Relaxed structures: P63/mmc Hf(10-11) on Fm-3m TiC(100)

3 cells of Hf(10-11) on 6 of TiC(100), with [2-1-1-3] along [011]; the film is strained by +4.2% and −1.5% in the plane and −0.9% along its normal. The learned potential PET-MAD placed the film on the substrate, for up to three pairs of terminations. DFT then relaxed up to 6 Å on each side of the interface, with the rest of the substrate held and the rest of the film rigid, and the same atoms of each slab alone.

The strained slab of P63/mmc Hf(10-11) alone (Hf30), relaxed in r2SCAN+rVV10:
30
Lattice="-6.1178 0 0 -3.0589 -9.1767 0 0 0 23.04" pbc="T T F"
Hf -3.971 -7.085 6.612
Hf -2.952 -4.026 6.612
Hf -1.932 -0.968 6.612
Hf -6.955 -7.83 7.011
Hf -5.936 -4.772 7.011
Hf -4.916 -1.713 7.012
Hf -3.256 -8.985 8.89
Hf -2.236 -5.926 8.89
Hf -1.217 -2.867 8.89
Hf -5.264 -6.679 9.313
Hf -4.245 -3.62 9.313
Hf -3.225 -0.561 9.313
Hf -7.493 -7.782 11.31
Hf -6.474 -4.723 11.31
Hf -5.454 -1.664 11.31
Hf -4.455 -8.577 11.725
Hf -3.435 -5.518 11.725
Hf -2.415 -2.459 11.725
Hf -5.713 -6.607 13.701
Hf -4.693 -3.548 13.701
Hf -3.674 -0.489 13.701
Hf -2.637 -7.368 14.182
Hf -1.618 -4.309 14.182
Hf -0.598 -1.25 14.182
Hf -5.042 -8.487 16.028
Hf -4.022 -5.428 16.028
Hf -3.003 -2.369 16.028
Hf -7.019 -6.192 16.409
Hf -5.999 -3.133 16.409
Hf -4.979 -0.074 16.409
